Relaxed point defects in InLuB2O6 (R-3)

Each is one defect in a periodic cell, named by the atoms that it adds and removes. Nearby atoms may have rearranged, and its site needn't be the most stable one. Unless it was free, the lattice is the bulk crystal's, which may come from another functional.

One O vacancy (B26In13Lu13O77), relaxed in r2SCAN:
129
Lattice="-7.3128 7.0368 -5.2869 -9.7505 -2.8147 5.2869 2.4376 9.8515 5.2869" pbc="T T T"
Lu -4.899 5.584 -2.693
Lu -7.323 9.893 -2.662
Lu -9.675 5.657 -2.63
B -4.867 2.806 -1.27
O -3.491 2.821 -1.299
O -10.406 4.028 -1.281
O -5.556 4.002 -1.287
O -12.844 5.83 -1.288
O -3.169 5.839 -1.3
O -7.714 5.915 -1.328
B -12.165 7.027 -1.264
O -10.783 7.047 -1.282
O -7.96 8.262 -1.264
O -5.57 10.07 -1.334
O -8.381 11.291 -1.298
B -4.889 11.257 -1.279
O -5.582 12.453 -1.28
B -7.17 7.157 -1.154
In -5.097 8.222 -0.169
In -12.166 4.226 -0.001
In -7.287 4.205 0.002
In -2.446 4.232 -0.016
In -9.752 8.463 0.017
In -7.321 12.672 0.003
O -3.871 9.76 1.213
B -2.505 9.813 1.218
O -4.197 15.267 1.249
O -1.727 0.239 1.29
O -8.691 1.392 1.297
B -7.314 1.403 1.274
O -3.813 1.395 1.298
B -2.438 1.42 1.262
O -11.52 2.604 1.298
O -6.636 2.601 1.298
O -1.764 2.619 1.271
O -13.917 4.428 1.305
O -9.035 4.448 1.269
O -4.166 4.415 1.297
O -16.002 5.577 1.339
B -14.625 5.612 1.28
O -11.113 5.616 1.296
B -9.737 5.635 1.259
O -6.248 5.581 1.32
B -4.868 5.6 1.301
O -1.381 5.611 1.286
O -13.955 6.813 1.273
O -9.054 6.83 1.267
O -4.212 6.802 1.315
O -11.489 8.668 1.299
O -1.746 8.656 1.272
B -12.19 9.853 1.276
O -8.708 9.859 1.291
B -7.326 9.873 1.309
O -11.516 11.055 1.304
O -6.66 11.08 1.305
O -9.041 12.9 1.31
O -4.173 12.885 1.294
O -6.25 14.068 1.291
B -4.877 14.065 1.253
O -6.624 8.703 1.402
Lu -9.747 2.829 2.642
Lu -2.457 7.052 2.628
Lu -4.85 11.187 2.596
Lu -4.879 2.813 2.656
Lu -12.208 7.028 2.652
Lu -7.302 7.034 2.662
Lu -9.746 11.269 2.654
O -10.444 -1.197 3.976
B -9.766 0.002 4.005
O -8.386 0.008 4.007
O -10.46 1.191 3.977
O -5.558 1.173 4.003
O -7.98 3.012 3.99
O -3.108 3.022 3.996
B -12.226 4.222 4.001
O -10.845 4.223 3.989
B -7.314 4.22 4.026
O -5.938 4.245 4.01
B -2.443 4.231 4.017
O -12.924 5.401 3.97
O -8.032 5.395 4
O -3.151 5.41 3.998
O -10.429 7.245 3.982
O -0.683 7.243 3.997
O -5.551 7.25 4.023
B -9.755 8.446 4.017
B -0.007 8.44 4.019
O -13.261 8.471 3.968
O -8.379 8.465 4
B -4.876 8.451 4.039
O -3.498 8.471 4.004
O 1.371 8.462 3.991
O -10.456 9.633 4.004
O -5.574 9.638 4.029
O -0.709 9.626 4.002
O -12.857 11.469 3.993
O -7.973 11.491 4.001
O -3.111 11.464 3.996
B -12.185 12.669 4.026
O -10.807 12.688 4.013
B -7.278 12.682 4.008
O -5.902 12.694 3.964
O -12.887 13.855 4.005
In -7.305 1.401 5.282
In -9.772 5.626 5.279
In -4.867 5.639 5.305
In -12.204 9.834 5.272
In -2.434 9.848 5.303
In -7.32 9.858 5.29
B -9.755 2.823 6.545
O -9.044 1.641 6.56
O -6.255 2.799 6.574
O -9.082 4.023 6.574
O -6.607 5.86 6.591
O -8.695 7.019 6.569
B -7.317 7.041 6.56
O -3.792 7.045 6.59
B -2.413 7.056 6.584
O -11.579 8.215 6.565
O -6.646 8.244 6.589
O -1.723 8.251 6.62
O -9.071 10.069 6.572
O -4.171 10.072 6.591
O -11.143 11.244 6.599
B -9.757 11.258 6.565
Lu -7.317 4.219 7.93
Lu -9.79 8.419 7.907
Lu -4.876 8.447 7.938
In -7.322 7.051 10.556
